Relaxed structures from a DFT study of Fe on Ti's site in TiC (Fm-3m)

They can include metastable forms and reference structures, such as a clean host or a free molecule. Learned potentials proposed many of the starting structures, and made any amorphous part.

A periodic cell (C64FeTi63, net moment 2.2 μB), relaxed in PBEsol:
128
Lattice="0 8.5862 8.5862 8.5862 0 8.5862 8.5862 8.5862 0" pbc="T T T"
Ti 2.136 0.001 2.138
C 2.137 2.141 2.139
Ti 4.29 2.148 2.146
C 4.291 4.295 2.145
Ti 6.437 4.295 2.146
C 6.445 6.448 2.139
Ti 8.584 6.449 2.138
C 8.584 8.588 2.103
Ti 4.291 0.001 4.293
Ti 2.144 2.148 4.292
C 4.291 2.147 4.293
Ti 6.437 2.148 4.294
C 2.144 4.295 4.293
Ti 4.291 4.295 4.293
C 6.438 4.295 4.293
Ti 8.584 4.295 4.293
C 4.291 6.442 4.293
Ti 6.437 6.441 4.292
C 8.584 6.442 4.289
Ti 10.731 6.441 4.292
C 6.438 8.588 4.289
Ti 8.584 8.588 4.277
C 10.73 8.588 4.289
C 8.584 10.733 4.289
Ti 6.445 0.002 6.447
Ti 4.292 2.148 6.439
C 6.445 2.141 6.446
Ti 8.584 2.14 6.447
Ti 2.144 4.295 6.439
C 4.291 4.295 6.44
Ti 6.437 4.294 6.439
C 8.584 4.291 6.44
Ti 10.731 4.294 6.439
C 2.137 6.448 6.446
Ti 4.29 6.441 6.439
C 6.438 6.441 6.439
Ti 8.584 6.44 6.438
C 10.731 6.441 6.439
Ti 12.878 6.441 6.439
C 4.287 8.588 6.44
Ti 6.436 8.588 6.438
C 8.584 8.588 6.432
Ti 10.732 8.588 6.438
C 12.881 8.588 6.44
C 6.437 10.734 6.439
Ti 8.584 10.735 6.438
C 10.731 10.734 6.439
C 8.584 12.884 6.44
Fe 8.585 0.002 8.584
Ti 6.445 2.14 8.586
C 8.584 2.105 8.586
Ti 10.723 2.14 8.586
Ti 4.291 4.295 8.586
C 6.438 4.291 8.586
Ti 8.584 4.279 8.586
C 10.73 4.291 8.586
Ti 12.877 4.295 8.586
Ti 2.136 6.449 8.586
C 4.287 6.442 8.586
Ti 6.436 6.44 8.586
C 8.584 6.434 8.586
Ti 10.732 6.44 8.586
C 12.881 6.442 8.586
Ti 15.032 6.449 8.586
C 2.101 8.588 8.586
Ti 4.275 8.588 8.586
C 6.43 8.588 8.586
Ti 8.584 8.588 8.586
C 10.738 8.588 8.586
Ti 12.893 8.588 8.586
C 15.067 8.588 8.586
C 4.287 10.733 8.586
Ti 6.436 10.735 8.586
C 8.584 10.742 8.586
Ti 10.732 10.735 8.586
C 12.881 10.733 8.586
C 6.438 12.884 8.586
Ti 8.584 12.897 8.586
C 10.73 12.884 8.586
C 8.584 15.07 8.586
Ti 8.584 2.14 10.724
Ti 6.437 4.294 10.732
C 8.584 4.291 10.731
Ti 10.731 4.294 10.732
Ti 4.29 6.441 10.732
C 6.437 6.441 10.732
Ti 8.584 6.44 10.734
C 10.731 6.441 10.732
Ti 12.878 6.441 10.732
C 4.287 8.588 10.731
Ti 6.436 8.588 10.733
C 8.584 8.588 10.74
Ti 10.732 8.588 10.734
C 12.881 8.588 10.731
Ti 15.032 8.588 10.724
C 6.437 10.734 10.732
Ti 8.584 10.735 10.734
C 10.731 10.734 10.732
Ti 12.878 10.734 10.732
C 15.031 10.727 10.725
C 8.584 12.884 10.731
Ti 10.731 12.882 10.732
C 12.877 12.881 10.731
C 10.723 15.034 10.725
Ti 8.584 4.294 12.879
Ti 6.437 6.441 12.88
C 8.584 6.442 12.882
Ti 10.731 6.441 12.88
C 6.438 8.588 12.882
Ti 8.584 8.588 12.895
C 10.73 8.588 12.882
Ti 12.877 8.588 12.879
C 8.584 10.733 12.882
Ti 10.731 10.734 12.88
C 12.877 10.733 12.879
Ti 15.024 10.734 12.878
C 10.73 12.881 12.879
Ti 12.877 12.881 12.879
C 15.024 12.881 12.879
C 12.877 15.028 12.879
Ti 8.584 6.449 15.033
Ti 10.723 8.588 15.033
C 10.724 10.727 15.032
Ti 12.876 10.734 15.025
C 12.877 12.881 15.026
Ti 15.024 12.882 15.025
C 15.031 15.035 15.032
C 8.584 8.588 15.069

A periodic cell (C64FeTi63, net moment 2.1 μB), relaxed in PBEsol:
128
Lattice="0 8.5862 8.5862 8.5862 0 8.5862 8.5862 8.5862 0" pbc="T T T"
Fe 0 0 0
Ti 2.138 2.138 0
Ti 4.293 4.293 0
Ti 6.448 6.448 0
Ti 2.138 0 2.138
Ti 0 2.138 2.138
C 2.139 2.139 2.139
Ti 4.292 2.146 2.146
Ti 2.146 4.292 2.146
C 4.293 4.293 2.146
Ti 6.44 4.294 2.146
Ti 4.294 6.44 2.146
C 6.447 6.447 2.139
Ti 8.586 6.448 2.138
Ti 6.448 8.586 2.138
C 8.586 8.586 2.103
Ti 4.293 0 4.293
Ti 2.146 2.146 4.292
C 4.293 2.146 4.293
Ti 6.44 2.146 4.294
Ti 0 4.293 4.293
C 2.146 4.293 4.293
Ti 4.293 4.293 4.293
C 6.441 4.293 4.293
Ti 8.586 4.293 4.293
Ti 2.146 6.44 4.294
C 4.293 6.441 4.293
Ti 6.44 6.44 4.292
C 8.586 6.441 4.289
Ti 10.732 6.44 4.292
Ti 4.293 8.586 4.293
C 6.441 8.586 4.289
Ti 8.586 8.586 4.276
C 10.732 8.586 4.289
Ti 6.44 10.732 4.292
C 8.586 10.732 4.289
Ti 6.448 0 6.448
Ti 4.294 2.146 6.44
C 6.447 2.139 6.447
Ti 8.586 2.138 6.448
Ti 2.146 4.294 6.44
C 4.293 4.293 6.441
Ti 6.44 4.292 6.44
C 8.586 4.289 6.441
Ti 10.732 4.292 6.44
Ti 0 6.448 6.448
C 2.139 6.447 6.447
Ti 4.292 6.44 6.44
C 6.44 6.44 6.44
Ti 8.586 6.439 6.439
C 10.732 6.44 6.44
Ti 12.88 6.44 6.44
Ti 2.138 8.586 6.448
C 4.289 8.586 6.441
Ti 6.439 8.586 6.439
C 8.586 8.586 6.433
Ti 10.734 8.586 6.439
C 12.883 8.586 6.441
Ti 4.292 10.732 6.44
C 6.44 10.732 6.44
Ti 8.586 10.734 6.439
C 10.732 10.732 6.44
Ti 6.44 12.88 6.44
C 8.586 12.883 6.441
Ti 6.448 2.138 8.586
C 8.586 2.103 8.586
Ti 4.293 4.293 8.586
C 6.441 4.289 8.586
Ti 8.586 4.276 8.586
C 10.732 4.289 8.586
Ti 2.138 6.448 8.586
C 4.289 6.441 8.586
Ti 6.439 6.439 8.586
C 8.586 6.433 8.586
Ti 10.734 6.439 8.586
C 12.883 6.441 8.586
C 2.103 8.586 8.586
Ti 4.276 8.586 8.586
C 6.433 8.586 8.586
Ti 8.586 8.586 8.586
C 10.74 8.586 8.586
Ti 12.897 8.586 8.586
C 15.069 8.586 8.586
C 4.289 10.732 8.586
Ti 6.439 10.734 8.586
C 8.586 10.74 8.586
Ti 10.734 10.734 8.586
C 12.883 10.732 8.586
C 6.441 12.883 8.586
Ti 8.586 12.897 8.586
C 10.732 12.883 8.586
C 8.586 15.069 8.586
Ti 6.44 4.292 10.732
C 8.586 4.289 10.732
Ti 4.292 6.44 10.732
C 6.44 6.44 10.732
Ti 8.586 6.439 10.734
C 10.732 6.44 10.732
C 4.289 8.586 10.732
Ti 6.439 8.586 10.734
C 8.586 8.586 10.74
Ti 10.734 8.586 10.734
C 12.883 8.586 10.732
C 6.44 10.732 10.732
Ti 8.586 10.734 10.734
C 10.732 10.732 10.732
Ti 12.88 10.732 10.732
C 15.033 10.725 10.725
C 8.586 12.883 10.732
Ti 10.732 12.88 10.732
C 12.879 12.879 10.732
C 10.725 15.033 10.725
Ti 6.44 6.44 12.88
C 8.586 6.441 12.883
C 6.441 8.586 12.883
Ti 8.586 8.586 12.897
C 10.732 8.586 12.883
C 8.586 10.732 12.883
Ti 10.732 10.732 12.88
C 12.879 10.732 12.879
C 10.732 12.879 12.879
Ti 12.879 12.879 12.879
C 15.027 12.879 12.879
C 12.879 15.027 12.879
C 10.725 10.725 15.033
C 12.879 12.879 15.027
C 15.033 15.033 15.033
C 8.586 8.586 15.069

A periodic cell (C64FeTi63, net moment 2.5 μB), relaxed in r2SCAN:
128
Lattice="0 8.6552 8.6552 8.6552 0 8.6552 8.6552 8.6552 0" pbc="T T T"
Fe 0 0 0
Ti 2.157 2.157 0
Ti 4.328 4.328 0
Ti 6.499 6.499 0
C 8.655 8.655 2.121
Ti 2.157 0 2.157
Ti 0 2.157 2.157
C 2.158 2.158 2.158
Ti 4.327 2.163 2.163
Ti 2.163 4.327 2.163
C 4.328 4.328 2.163
Ti 6.492 4.328 2.163
Ti 4.328 6.492 2.163
C 6.497 6.497 2.158
Ti 8.655 6.499 2.157
Ti 6.499 8.655 2.157
Ti 4.328 0 4.328
Ti 2.163 2.163 4.327
C 4.328 2.163 4.328
Ti 6.492 2.163 4.328
Ti 0 4.328 4.328
C 2.163 4.328 4.328
Ti 4.328 4.328 4.328
C 6.492 4.328 4.328
Ti 8.655 4.328 4.328
Ti 2.163 6.492 4.328
C 4.328 6.492 4.328
Ti 6.492 6.492 4.327
C 8.655 6.493 4.325
Ti 10.819 6.492 4.327
Ti 4.328 8.655 4.328
C 6.493 8.655 4.325
Ti 8.655 8.655 4.321
C 10.817 8.655 4.325
Ti 6.492 10.819 4.327
C 8.655 10.817 4.325
Ti 6.499 0 6.499
Ti 4.328 2.163 6.492
C 6.497 2.158 6.497
Ti 8.655 2.157 6.499
Ti 2.163 4.328 6.492
C 4.328 4.328 6.492
Ti 6.492 4.327 6.492
C 8.655 4.325 6.493
Ti 10.819 4.327 6.492
Ti 0 6.499 6.499
C 2.158 6.497 6.497
Ti 4.327 6.492 6.492
C 6.491 6.491 6.491
Ti 8.655 6.49 6.49
C 10.819 6.491 6.491
Ti 12.983 6.492 6.492
Ti 2.157 8.655 6.499
C 4.325 8.655 6.493
Ti 6.49 8.655 6.49
C 8.655 8.655 6.485
Ti 10.82 8.655 6.49
C 12.985 8.655 6.493
Ti 4.327 10.819 6.492
C 6.491 10.819 6.491
Ti 8.655 10.82 6.49
C 10.819 10.819 6.491
Ti 6.492 12.983 6.492
C 8.655 12.985 6.493
C 8.655 2.121 8.655
Ti 6.499 2.157 8.655
Ti 4.328 4.328 8.655
C 6.493 4.325 8.655
Ti 8.655 4.321 8.655
C 10.817 4.325 8.655
Ti 2.157 6.499 8.655
C 4.325 6.493 8.655
Ti 6.49 6.49 8.655
C 8.655 6.485 8.655
Ti 10.82 6.49 8.655
C 12.985 6.493 8.655
C 2.121 8.655 8.655
Ti 4.321 8.655 8.655
C 6.485 8.655 8.655
Ti 8.655 8.655 8.655
C 10.826 8.655 8.655
Ti 12.989 8.655 8.655
C 15.189 8.655 8.655
C 4.325 10.817 8.655
Ti 6.49 10.82 8.655
C 8.655 10.826 8.655
Ti 10.82 10.82 8.655
C 12.985 10.817 8.655
C 6.493 12.985 8.655
Ti 8.655 12.989 8.655
C 10.817 12.985 8.655
C 8.655 15.189 8.655
Ti 6.492 4.327 10.819
C 8.655 4.325 10.817
Ti 4.327 6.492 10.819
C 6.491 6.491 10.819
Ti 8.655 6.49 10.82
C 10.819 6.491 10.819
C 4.325 8.655 10.817
Ti 6.49 8.655 10.82
C 8.655 8.655 10.826
Ti 10.82 8.655 10.82
C 12.985 8.655 10.817
C 6.491 10.819 10.819
Ti 8.655 10.82 10.82
C 10.819 10.819 10.819
Ti 12.983 10.819 10.819
C 15.153 10.813 10.813
C 8.655 12.985 10.817
Ti 10.819 12.983 10.819
C 12.983 12.983 10.818
C 10.813 15.153 10.813
Ti 6.492 6.492 12.983
C 8.655 6.493 12.985
C 6.493 8.655 12.985
Ti 8.655 8.655 12.989
C 10.817 8.655 12.985
C 8.655 10.817 12.985
Ti 10.819 10.819 12.983
C 12.983 10.818 12.983
C 10.818 12.983 12.983
Ti 12.983 12.983 12.983
C 15.148 12.983 12.983
C 12.983 15.148 12.983
C 12.983 12.983 15.148
C 8.655 8.655 15.189
C 10.813 10.813 15.153
C 15.153 15.153 15.153

A periodic cell (C64FeTi63, net moment 2.2 μB), relaxed in RPBE:
128
Lattice="0 8.7188 8.7188 8.7188 0 8.7188 8.7188 8.7188 0" pbc="T T T"
Fe 0 0 0
Ti 2.171 2.171 0
Ti 4.359 4.359 0
Ti 6.547 6.547 0
C 8.719 8.719 2.14
Ti 2.171 0 2.171
Ti 0 2.171 2.171
C 2.173 2.173 2.173
Ti 4.359 2.179 2.179
Ti 2.179 4.359 2.179
C 4.359 4.359 2.179
Ti 6.54 4.36 2.179
Ti 4.36 6.54 2.179
C 6.546 6.546 2.173
Ti 8.719 6.547 2.171
Ti 6.547 8.719 2.171
Ti 8.719 8.719 4.348
Ti 4.359 0 4.359
Ti 2.179 2.179 4.359
C 4.359 2.179 4.359
Ti 6.54 2.179 4.36
Ti 0 4.359 4.359
C 2.179 4.359 4.359
Ti 4.359 4.359 4.359
C 6.54 4.359 4.359
Ti 8.719 4.359 4.359
Ti 2.179 6.54 4.36
C 4.359 6.54 4.359
Ti 6.54 6.54 4.359
C 8.719 6.54 4.356
Ti 10.898 6.54 4.359
Ti 4.359 8.719 4.359
C 6.54 8.719 4.356
C 10.897 8.719 4.356
Ti 6.54 10.898 4.359
C 8.719 10.897 4.356
Ti 6.547 0 6.547
Ti 4.36 2.179 6.54
C 6.546 2.173 6.546
Ti 8.719 2.171 6.547
Ti 2.179 4.36 6.54
C 4.359 4.359 6.54
Ti 6.54 4.359 6.54
C 8.719 4.356 6.54
Ti 10.898 4.359 6.54
Ti 0 6.547 6.547
C 2.173 6.546 6.546
Ti 4.359 6.54 6.54
C 6.539 6.539 6.539
Ti 8.719 6.538 6.538
C 10.898 6.539 6.539
Ti 13.079 6.54 6.54
Ti 2.171 8.719 6.547
C 4.356 8.719 6.54
Ti 6.538 8.719 6.538
C 8.719 8.719 6.533
Ti 10.9 8.719 6.538
C 13.081 8.719 6.54
Ti 4.359 10.898 6.54
C 6.539 10.898 6.539
Ti 8.719 10.9 6.538
C 10.898 10.898 6.539
Ti 6.54 13.079 6.54
C 8.719 13.081 6.54
C 8.719 2.14 8.719
Ti 6.547 2.171 8.719
Ti 8.719 4.348 8.719
Ti 4.359 4.359 8.719
C 6.54 4.356 8.719
C 10.897 4.356 8.719
Ti 2.171 6.547 8.719
C 4.356 6.54 8.719
Ti 6.538 6.538 8.719
C 8.719 6.533 8.719
Ti 10.9 6.538 8.719
C 13.081 6.54 8.719
C 2.14 8.719 8.719
Ti 4.348 8.719 8.719
C 6.533 8.719 8.719
Ti 8.719 8.719 8.719
C 10.905 8.719 8.719
Ti 13.09 8.719 8.719
C 15.298 8.719 8.719
C 4.356 10.897 8.719
Ti 6.538 10.9 8.719
C 8.719 10.905 8.719
Ti 10.9 10.9 8.719
C 13.081 10.897 8.719
C 6.54 13.081 8.719
Ti 8.719 13.09 8.719
C 10.897 13.081 8.719
C 8.719 15.298 8.719
Ti 6.54 4.359 10.898
C 8.719 4.356 10.897
Ti 4.359 6.54 10.898
C 6.539 6.539 10.898
Ti 8.719 6.538 10.9
C 10.898 6.539 10.898
C 4.356 8.719 10.897
Ti 6.538 8.719 10.9
C 8.719 8.719 10.905
Ti 10.9 8.719 10.9
C 13.081 8.719 10.897
C 6.539 10.898 10.898
Ti 8.719 10.9 10.9
C 10.898 10.898 10.898
Ti 13.079 10.898 10.898
C 15.265 10.891 10.891
C 8.719 13.081 10.897
Ti 10.898 13.079 10.898
C 13.078 13.078 10.897
C 10.891 15.265 10.891
Ti 6.54 6.54 13.079
C 8.719 6.54 13.081
C 6.54 8.719 13.081
Ti 8.719 8.719 13.09
C 10.897 8.719 13.081
C 8.719 10.897 13.081
Ti 10.898 10.898 13.079
C 13.078 10.897 13.078
C 10.897 13.078 13.078
Ti 13.078 13.078 13.078
C 15.259 13.078 13.078
C 13.078 15.259 13.078
C 8.719 8.719 15.298
C 10.891 10.891 15.265
C 13.078 13.078 15.259
C 15.265 15.265 15.265
